Relaxed point defects in ScFeB4 (Pbam)

Each is one defect in a periodic cell, named by the atoms that it adds and removes. Nearby atoms may have rearranged, and its site needn't be the most stable one. Unless it was free, the lattice is the bulk crystal's, which may come from another functional.

One interstitial Ne atom (B64Fe16NeSc16, net moment 4.3 μB), relaxed in r2SCAN with the lattice free:
97
Lattice="-5.7622 -0.002 -6.5125 -5.7584 11.1587 0 23.0412 -22.3135 0" pbc="T T T"
B 13.598 -17.088 -4.913
B 15.165 -16.38 -4.913
B 11.631 -14.572 -4.858
B 12.723 -13.217 -4.882
B 9.279 -11.678 -4.889
B 12.282 -11.504 -4.891
B 10.723 -10.805 -4.891
B 7.97 -10.619 -4.892
B 10.282 -9.092 -4.882
B 8.489 -9.003 -4.903
B 5.608 -7.748 -4.894
B 7.398 -7.643 -4.902
B 5.057 -6.112 -4.869
B 6.395 -5.048 -4.873
B 4.066 -3.519 -4.874
B 0.115 -3.406 -4.894
B 2.998 -2.13 -4.863
B 1.198 -2.033 -4.875
B -2.247 -0.535 -4.892
B 0.764 -0.336 -4.887
B -0.801 0.341 -4.887
B -3.557 0.524 -4.889
B -1.234 2.038 -4.875
B -3.034 2.135 -4.863
B -5.909 3.418 -4.858
B -4.102 3.525 -4.874
B -6.431 5.053 -4.873
B -5.093 6.117 -4.869
B -7.434 7.648 -4.902
B -8.525 9.008 -4.903
B 3.656 -5.209 -4.552
B -3.692 5.214 -4.552
Fe 16.531 -15.718 -3.312
Sc 13.629 -15.017 -3.283
Sc 10.753 -12.828 -3.267
Fe 13.607 -12.133 -3.271
Fe 9.398 -10.175 -3.271
Sc 12.252 -9.481 -3.267
Sc 9.376 -7.292 -3.283
Fe 6.474 -6.591 -3.312
Sc -0.767 -1.671 -3.258
Fe 2.086 -0.977 -3.255
Fe -2.122 0.982 -3.255
Sc 0.731 1.676 -3.258
Fe 5.01 -4.561 -3.214
Sc 2.108 -3.86 -3.243
Sc -2.144 3.865 -3.243
Fe -5.046 4.566 -3.214
B 15.176 -16.366 -1.974
B 7.829 -5.942 -1.974
B 16.577 -17.269 -1.656
B 17.916 -16.205 -1.653
B 15.586 -14.676 -1.652
B 17.394 -14.57 -1.667
B 14.519 -13.287 -1.663
B 12.719 -13.19 -1.651
B 10.286 -9.119 -1.651
B 8.486 -9.021 -1.663
B 7.419 -7.632 -1.652
B 5.089 -6.103 -1.653
B 6.428 -5.039 -1.656
B -0.147 3.42 -1.667
B 20.009 -20.159 -1.622
B 18.918 -18.8 -1.624
B 15.041 -11.676 -1.637
B 12.285 -11.493 -1.638
B 10.72 -10.816 -1.638
B 13.732 -10.617 -1.634
B 11.37 -7.746 -1.632
B 4.087 -3.508 -1.624
B 5.877 -3.404 -1.632
B 1.203 -2.06 -1.644
B 2.996 -2.149 -1.622
B 3.515 -0.533 -1.634
B 0.762 -0.347 -1.635
B -0.798 0.352 -1.635
B 2.205 0.526 -1.637
B -1.239 2.065 -1.644
B -3.681 5.228 -1.612
B -2.114 5.936 -1.612
Sc 20.887 -18.406 -0.006
Fe 16.588 -15.705 -0.006
Sc 16.525 -12.807 -0.007
Fe 13.603 -12.127 -0.007
Fe 15.172 -10.15 -0.007
Sc 12.245 -9.503 -0.007
Sc 9.498 -7.528 -0.007
Fe 12.236 -6.544 -0.007
Ne 8.623 -5.575 -0.007
Fe 5.011 -4.606 -0.007
Sc 7.748 -3.622 -0.007
Sc 5.002 -1.647 -0.007
Fe 2.074 -0.999 -0.007
Fe 3.644 0.977 -0.007
Sc 0.721 1.657 -0.007
Fe 0.658 4.555 -0.007
Sc -3.64 7.256 -0.007
